Relaxed crystal structures

LiMg4SbTe3 (R3m), relaxed in r2SCAN+rVV10:
{"group": "R3m", "cell": {"a": 9.211, "c": 11.256}, "sites": [["Sb", "3a", 0, 0, 0], ["Mg", "3a", 0, 0, 0.243], ["Li", "3a", 0, 0, 0.7576], ["Te", "9b", 0.1675, 0.8325, 0.3348], ["Mg", "9b", 0.1706, 0.8294, 0.5877]]}

Sr6Mg2Sb2Te5 (R-3m), relaxed in r2SCAN+rVV10:
{"group": "R-3m", "cell": {"a": 4.712, "c": 81.184}, "sites": [["Te", "3a", 0, 0, 0], ["Sr", "6c", 0, 0, 0.6904], ["Te", "6c", 0, 0, 0.3807], ["Sr", "6c", 0, 0, 0.0711], ["Te", "6c", 0, 0, 0.7615], ["Sr", "6c", 0, 0, 0.4518], ["Sb", "6c", 0, 0, 0.1433], ["Mg", "6c", 0, 0, 0.821]]}

Ca6Mg2Sb2Te5 (R-3m), relaxed in r2SCAN+rVV10:
{"group": "R-3m", "cell": {"a": 4.551, "c": 77.174}, "sites": [["Te", "3a", 0, 0, 0], ["Ca", "6c", 0, 0, 0.6901], ["Te", "6c", 0, 0, 0.3803], ["Ca", "6c", 0, 0, 0.0704], ["Te", "6c", 0, 0, 0.7605], ["Ca", "6c", 0, 0, 0.4506], ["Sb", "6c", 0, 0, 0.1415], ["Mg", "6c", 0, 0, 0.8207]]}

Ba6Mg2Sb2Te5 (R-3m), relaxed in r2SCAN+rVV10:
{"group": "R-3m", "cell": {"a": 4.887, "c": 85.76}, "sites": [["Te", "3a", 0, 0, 0], ["Ba", "6c", 0, 0, 0.6906], ["Te", "6c", 0, 0, 0.3813], ["Ba", "6c", 0, 0, 0.0719], ["Te", "6c", 0, 0, 0.7625], ["Ba", "6c", 0, 0, 0.4531], ["Sb", "6c", 0, 0, 0.1449], ["Mg", "6c", 0, 0, 0.8215]]}

Yb6Mg2Sb2Te5 (R-3m), relaxed in r2SCAN+rVV10:
{"group": "R-3m", "cell": {"a": 4.491, "c": 75.699}, "sites": [["Te", "3a", 0, 0, 0], ["Yb", "6c", 0, 0, 0.69], ["Te", "6c", 0, 0, 0.38], ["Yb", "6c", 0, 0, 0.07], ["Te", "6c", 0, 0, 0.7601], ["Yb", "6c", 0, 0, 0.4501], ["Sb", "6c", 0, 0, 0.1409], ["Mg", "6c", 0, 0, 0.8205]]}

Sr7Mg2Sb2Te6 (P-3m1), relaxed in r2SCAN+rVV10:
{"group": "P-3m1", "cell": {"a": 4.656, "c": 32.02}, "sites": [["Sr", "1a", 0, 0, 0], ["Sr", "2c", 0, 0, 0.1257], ["Sr", "2c", 0, 0, 0.2513], ["Sr", "2c", 0, 0, 0.377], ["Te", "2d", "1/3", "2/3", 0.0628], ["Te", "2d", "1/3", "2/3", 0.8115], ["Te", "2d", "1/3", "2/3", 0.3142], ["Sb", "2d", "1/3", "2/3", 0.5596], ["Mg", "2d", "1/3", "2/3", 0.469]]}

Ca7Mg2Sb2Te6 (P-3m1), relaxed in r2SCAN+rVV10:
{"group": "P-3m1", "cell": {"a": 4.498, "c": 30.3}, "sites": [["Ca", "1a", 0, 0, 0], ["Ca", "2c", 0, 0, 0.1245], ["Ca", "2c", 0, 0, 0.249], ["Ca", "2c", 0, 0, 0.3735], ["Te", "2d", "1/3", "2/3", 0.0622], ["Te", "2d", "1/3", "2/3", 0.8133], ["Te", "2d", "1/3", "2/3", 0.3112], ["Sb", "2d", "1/3", "2/3", 0.5644], ["Mg", "2d", "1/3", "2/3", 0.4681]]}

Ca7Mg2Sb2Te6 (P-3m1), relaxed in r2SCAN+rVV10:
{"group": "P-3m1", "cell": {"a": 4.544, "c": 29.382}, "sites": [["Ca", "1a", 0, 0, 0], ["Te", "2d", "1/3", "2/3", 0.0617], ["Ca", "2d", "1/3", "2/3", 0.8766], ["Te", "2c", 0, 0, 0.1851], ["Ca", "2d", "1/3", "2/3", 0.2468], ["Te", "2d", "1/3", "2/3", 0.6915], ["Ca", "2c", 0, 0, 0.3701], ["Sb", "2d", "1/3", "2/3", 0.434], ["Mg", "2d", "1/3", "2/3", 0.5331]]}

Ca7Mg2Sb2Te6 (R-3m), relaxed in r2SCAN+rVV10:
{"group": "R-3m", "cell": {"a": 9.242, "c": 21.688}, "sites": [["Ca", "3b", 0, 0, 0.5], ["Ca", "9e", 0.5, 0, 0], ["Ca", "9d", 0.5, 0, 0.5], ["Sb", "6c", 0, 0, 0.2421], ["Mg", "6c", 0, 0, 0.088], ["Te", "18h", 0.1707, 0.8293, 0.0817]]}

Sr6Mg2Sb2Te5 (P-3m1), relaxed in r2SCAN+rVV10:
{"group": "P-3m1", "cell": {"a": 4.689, "c": 27.458}, "sites": [["Te", "1a", 0, 0, 0], ["Sr", "2d", "1/3", "2/3", 0.0704], ["Te", "2d", "1/3", "2/3", 0.8592], ["Sr", "2c", 0, 0, 0.2112], ["Te", "2d", "1/3", "2/3", 0.2842], ["Sr", "2c", 0, 0, 0.3572], ["Sb", "2d", "1/3", "2/3", 0.5693], ["Mg", "2d", "1/3", "2/3", 0.4638]]}

Sr6Mg2Sb2Te5 (R-3m), relaxed in r2SCAN+rVV10:
{"group": "R-3m", "cell": {"a": 4.682, "c": 82.596}, "sites": [["Te", "3a", 0, 0, 0], ["Sr", "6c", 0, 0, 0.6901], ["Te", "6c", 0, 0, 0.3802], ["Sr", "6c", 0, 0, 0.0703], ["Te", "6c", 0, 0, 0.7604], ["Sr", "6c", 0, 0, 0.4515], ["Sb", "6c", 0, 0, 0.8102], ["Mg", "6c", 0, 0, 0.1546]]}
